Relaxed structures: Cmcm Ca3VN3(010) on P63/mmc MoSe2(0001)

2 cells of Ca3VN3(010) on 9 of MoSe2(0001), with [10-1] along [11-20]; the film is strained by +1.2% and −1.6% in the plane and +0.1% along its normal. The learned potential PET-MAD placed the film on the substrate, for up to three pairs of terminations. DFT then relaxed up to 6 Å on each side of the interface, with the rest of the substrate held and the rest of the film rigid, and the same atoms of each slab alone.

The interface (60 Ca, 36 Mo, 60 N, 72 Se and 20 V atoms), relaxed in r2SCAN+rVV10:
248
Lattice="9.9299 0 0 -4.9649 8.5995 0 0 0 64" pbc="T T F"
Se 1.66 0.955 7.284
Se 4.97 0.955 7.284
Se 8.28 0.955 7.284
Se 0.005 3.822 7.284
Se 3.315 3.822 7.284
Se 6.625 3.822 7.284
Se -1.65 6.688 7.284
Se 1.66 6.688 7.284
Se 4.97 6.688 7.284
Mo 0.003 1.91 8.939
Mo 3.313 1.91 8.939
Mo 6.623 1.91 8.939
Mo -1.652 4.777 8.939
Mo 1.658 4.777 8.939
Mo 4.968 4.777 8.939
Mo -3.307 7.643 8.939
Mo 0.003 7.643 8.939
Mo 3.313 7.643 8.939
Se 1.657 0.954 10.588
Se 4.967 0.954 10.588
Se 8.277 0.954 10.588
Se 0.002 3.82 10.588
Se 3.312 3.82 10.588
Se 6.622 3.82 10.588
Se -1.653 6.687 10.588
Se 1.657 6.687 10.588
Se 4.967 6.687 10.588
Se 0 1.911 13.873
Se 3.31 1.911 13.873
Se 6.62 1.911 13.873
Se -1.655 4.777 13.873
Se 1.655 4.777 13.873
Se 4.965 4.777 13.873
Se -3.31 7.644 13.873
Se 0 7.644 13.873
Se 3.31 7.644 13.873
Mo 1.655 0.956 15.532
Mo 4.965 0.956 15.532
Mo 8.275 0.956 15.532
Mo 0 3.822 15.532
Mo 3.31 3.822 15.532
Mo 6.62 3.822 15.532
Mo -1.655 6.689 15.532
Mo 1.655 6.689 15.532
Mo 4.965 6.689 15.532
Se 0 1.911 17.191
Se 3.31 1.911 17.191
Se 6.62 1.911 17.191
Se -1.655 4.777 17.191
Se 1.655 4.777 17.191
Se 4.965 4.777 17.191
Se -3.31 7.644 17.191
Se 0 7.644 17.191
Se 3.31 7.644 17.191
Se 1.655 0.956 20.436
Se 4.965 0.956 20.436
Se 8.275 0.956 20.436
Se 0 3.822 20.436
Se 3.31 3.822 20.436
Se 6.62 3.822 20.436
Se -1.655 6.689 20.436
Se 1.655 6.689 20.436
Se 4.965 6.689 20.436
Mo 0 1.911 22.095
Mo 3.31 1.911 22.095
Mo 6.62 1.911 22.095
Mo -1.655 4.777 22.095
Mo 1.655 4.777 22.095
Mo 4.965 4.777 22.095
Mo -3.31 7.644 22.095
Mo 0 7.644 22.095
Mo 3.31 7.644 22.095
Se 1.655 0.956 23.754
Se 4.965 0.956 23.754
Se 8.275 0.956 23.754
Se 0 3.822 23.754
Se 3.31 3.822 23.754
Se 6.62 3.822 23.754
Se -1.655 6.689 23.754
Se 1.655 6.689 23.754
Se 4.965 6.689 23.754
Se -0.001 1.915 26.938
Se 6.633 1.898 26.936
Se -1.635 4.776 26.94
Se 4.985 4.769 26.944
Se 3.333 1.896 26.953
Se 1.673 4.781 26.954
Se -3.283 7.633 26.956
Se 0.015 7.637 26.969
Se 3.318 7.629 26.952
Mo 1.649 0.962 28.593
Mo 5.003 0.953 28.625
Mo 8.273 0.956 28.604
Mo 0 3.826 28.606
Mo 3.332 3.813 28.603
Mo 6.651 3.804 28.594
Mo -1.63 6.66 28.629
Mo 1.662 6.688 28.624
Mo 4.983 6.678 28.603
Se 5.001 4.759 30.247
Se -0.002 1.911 30.253
Se 3.312 1.889 30.253
Se 6.65 1.916 30.283
Se -1.645 4.751 30.287
Se 1.67 4.762 30.261
Se 0.01 7.643 30.303
Se 3.333 7.645 30.263
Se -3.288 7.657 30.251
Ca 2.591 3.383 32.918
Ca 5.051 7.686 32.923
Ca 1.782 6.709 33.136
Ca 3.364 0.061 33.174
Ca 5.84 4.372 33.235
Ca -0.686 2.408 33.25
N 1.347 1.228 33.422
N 4.848 2.091 33.446
N 3.799 5.545 33.419
N 7.758 0.406 33.451
N 0.3 4.689 33.453
N -2.615 6.365 33.452
V 6.297 1.236 34.091
V -1.148 5.542 34.094
V 1.345 1.232 35.19
V 3.804 5.545 35.188
Ca 8.417 0.015 35.94
N 2.777 0.404 35.914
N 6.299 1.24 35.894
N -0.098 2.067 35.9
Ca 4.179 2.459 35.942
Ca 0.973 4.319 35.938
N 5.246 4.711 35.9
N -1.149 5.538 35.897
N 2.377 6.372 35.921
Ca -3.268 6.76 35.942
Ca 0.099 7.685 36.046
Ca 7.54 3.389 36.056
Ca 6.301 1.237 38.291
Ca -1.146 5.537 38.291
Ca 2.94 0.298 38.363
Ca -0.27 2.18 38.364
Ca 5.423 4.598 38.363
Ca 2.213 6.48 38.364
N 4 2.57 38.456
N 7.54 3.388 38.478
N 1.147 4.208 38.455
N -3.447 6.87 38.456
N 0.093 7.687 38.478
N 3.629 8.508 38.455
V 2.576 3.393 39.201
V 5.058 7.693 39.201
V 7.54 3.389 40.295
V 0.093 7.689 40.295
N -0.964 2.57 41.044
N 2.576 3.387 41.019
N 6.114 4.211 41.038
N 1.519 6.869 41.044
N 5.059 7.687 41.019
N -1.333 8.511 41.038
Ca 7.903 0.296 41.135
Ca 4.694 2.183 41.13
Ca 0.456 4.596 41.135
Ca -2.753 6.482 41.13
Ca 1.336 1.238 41.205
Ca 3.818 5.538 41.205
Ca 3.454 0.03 43.53
Ca -0.784 2.448 43.529
Ca 2.578 3.387 43.458
Ca 5.937 4.33 43.53
Ca 1.699 6.748 43.529
Ca 5.06 7.687 43.458
N 7.724 0.42 43.623
N 1.334 1.238 43.644
N 4.87 2.058 43.621
N 0.276 4.72 43.623
N 3.817 5.537 43.644
N -2.577 6.358 43.621
V 6.299 1.243 44.367
V -1.148 5.543 44.367
V 1.334 1.239 45.461
V 3.816 5.539 45.461
N 2.76 0.42 46.21
N 6.3 1.237 46.185
N -0.092 2.061 46.204
N 5.242 4.72 46.21
N -1.148 5.537 46.185
N 2.391 6.361 46.204
Ca 8.418 0.033 46.296
Ca 4.18 2.446 46.301
Ca 0.97 4.332 46.296
Ca -3.268 6.746 46.301
Ca 7.542 3.388 46.371
Ca 0.095 7.688 46.371
Ca 6.301 1.237 48.624
Ca -1.146 5.537 48.624
Ca 2.94 0.298 48.695
Ca -0.27 2.18 48.696
Ca 5.423 4.598 48.695
Ca 2.213 6.48 48.696
N 4 2.57 48.789
N 7.54 3.388 48.81
N 1.147 4.208 48.787
N -3.447 6.87 48.789
N 0.093 7.687 48.81
N 3.629 8.508 48.787
V 2.576 3.393 49.534
V 5.058 7.693 49.534
V 7.54 3.389 50.627
V 0.093 7.689 50.627
N -0.964 2.57 51.376
N 2.576 3.387 51.352
N 6.114 4.211 51.37
N 1.519 6.869 51.376
N 5.059 7.687 51.352
N -1.333 8.511 51.37
Ca 7.903 0.296 51.467
Ca 1.336 1.238 51.537
Ca 4.694 2.183 51.463
Ca 0.456 4.596 51.467
Ca 3.818 5.538 51.537
Ca -2.753 6.482 51.463
Ca 3.454 0.019 53.85
Ca 2.581 3.387 53.755
Ca 5.937 4.319 53.85
Ca 5.064 7.687 53.755
N 7.742 0.403 53.923
N 1.335 1.238 53.933
N 4.855 2.076 53.918
Ca -0.78 2.458 53.852
N 0.294 4.703 53.923
N 3.818 5.538 53.933
N -2.592 6.376 53.918
Ca 1.702 6.758 53.852
V 6.302 1.245 54.614
V -1.145 5.545 54.614
V 1.34 1.24 55.743
V 3.823 5.54 55.743
N 2.801 0.384 56.382
N 6.296 1.235 56.403
N -0.131 2.078 56.383
N 5.284 4.684 56.382
N -1.152 5.535 56.403
N 2.352 6.378 56.383
Ca 8.331 0.065 56.458
Ca 4.268 2.412 56.465
Ca 0.884 4.365 56.458
Ca -3.18 6.712 56.465
Ca 7.541 3.389 56.763
Ca 0.094 7.689 56.763

The strained slab of Cmcm Ca3VN3(010) alone (60 Ca, 60 N and 20 V atoms), relaxed in r2SCAN+rVV10:
140
Lattice="9.9299 0 0 -4.9649 8.5995 0 0 0 38.4" pbc="T T F"
Ca 2.583 3.384 7.346
Ca 5.065 7.684 7.346
Ca 3.387 0.054 7.64
Ca -0.701 2.415 7.641
Ca 5.869 4.354 7.64
Ca 1.782 6.715 7.641
N 7.772 0.388 7.691
N 1.341 1.232 7.678
N 4.843 2.078 7.69
N 0.324 4.687 7.691
N 3.824 5.531 7.678
N -2.605 6.377 7.69
V 6.309 1.236 8.35
V -1.138 5.536 8.35
V 1.344 1.235 9.468
V 3.826 5.535 9.468
N 2.789 0.398 10.169
N 6.308 1.235 10.156
N -0.102 2.071 10.169
N 5.271 4.698 10.169
N -1.139 5.535 10.156
N 2.381 6.371 10.169
Ca 8.431 0.013 10.258
Ca 4.186 2.458 10.257
Ca 0.983 4.312 10.258
Ca -3.262 6.758 10.257
Ca 7.549 3.386 10.357
Ca 0.102 7.686 10.357
Ca 2.948 0.295 12.649
Ca 6.309 1.235 12.578
Ca 5.43 4.595 12.649
Ca -1.139 5.534 12.578
Ca -0.262 2.178 12.65
N 4.008 2.568 12.743
N 1.154 4.205 12.741
Ca 2.22 6.478 12.65
N -3.44 6.867 12.743
N 3.637 8.505 12.741
N 7.548 3.385 12.764
N 0.1 7.685 12.764
V 2.583 3.391 13.488
V 5.066 7.691 13.488
V 7.548 3.386 14.581
V 0.1 7.686 14.581
N -0.956 2.567 15.33
N 2.583 3.385 15.305
N 6.122 4.208 15.324
N 1.526 6.867 15.33
N 5.066 7.684 15.305
N -1.326 8.508 15.324
Ca 7.911 0.294 15.421
Ca 4.701 2.18 15.416
Ca 0.463 4.593 15.421
Ca -2.746 6.48 15.416
Ca 1.343 1.236 15.491
Ca 3.826 5.536 15.491
Ca 2.585 3.385 17.744
Ca 5.067 7.684 17.744
Ca 3.462 0.028 17.817
Ca -0.776 2.445 17.815
Ca 5.944 4.328 17.817
Ca 1.706 6.745 17.815
N 7.731 0.418 17.909
N 1.342 1.235 17.93
N 4.878 2.056 17.907
N 0.284 4.718 17.909
N 3.824 5.535 17.93
N -2.57 6.355 17.907
V 6.307 1.241 18.654
V -1.141 5.541 18.654
V 1.341 1.237 19.748
V 3.824 5.536 19.748
N 2.767 0.417 20.496
N 6.307 1.235 20.472
N -0.084 2.058 20.491
N 5.25 4.717 20.496
N -1.14 5.535 20.472
N 2.398 6.358 20.491
Ca 8.425 0.03 20.583
Ca 4.187 2.443 20.587
Ca 0.978 4.33 20.583
Ca -3.261 6.743 20.587
Ca 7.55 3.386 20.657
Ca 0.102 7.686 20.657
Ca 6.309 1.235 22.91
Ca -1.139 5.534 22.91
Ca 2.948 0.295 22.982
Ca -0.262 2.178 22.983
Ca 5.43 4.595 22.982
Ca 2.22 6.478 22.983
N 4.008 2.568 23.075
N 7.548 3.385 23.096
N 1.154 4.205 23.073
N -3.44 6.867 23.075
N 0.1 7.685 23.096
N 3.637 8.505 23.073
V 2.583 3.391 23.82
V 5.066 7.691 23.82
V 7.548 3.386 24.914
V 0.1 7.686 24.914
N 2.583 3.385 25.638
N 5.066 7.684 25.638
Ca 4.701 2.18 25.749
N -0.956 2.567 25.663
N 6.122 4.208 25.657
Ca -2.746 6.48 25.749
N 1.526 6.867 25.663
N -1.326 8.508 25.657
Ca 7.911 0.294 25.753
Ca 1.343 1.236 25.823
Ca 0.463 4.593 25.753
Ca 3.826 5.536 25.823
Ca 2.589 3.385 28.041
Ca 5.071 7.685 28.041
Ca 3.462 0.017 28.136
Ca -0.773 2.456 28.138
Ca 5.944 4.316 28.136
Ca 1.709 6.756 28.138
N 7.749 0.4 28.209
N 1.343 1.236 28.219
N 4.863 2.074 28.204
N 0.302 4.7 28.209
N 3.825 5.536 28.219
N -2.585 6.374 28.204
V 6.31 1.242 28.9
V -1.138 5.542 28.9
V 1.348 1.238 30.03
V 3.83 5.538 30.03
Ca 8.338 0.063 30.745
N 2.808 0.382 30.668
N 6.303 1.233 30.689
N -0.123 2.075 30.67
Ca 0.891 4.363 30.745
N 5.291 4.682 30.668
N -1.145 5.533 30.689
N 2.359 6.375 30.67
Ca 4.275 2.409 30.752
Ca -3.172 6.709 30.752
Ca 7.549 3.386 31.049
Ca 0.101 7.686 31.049
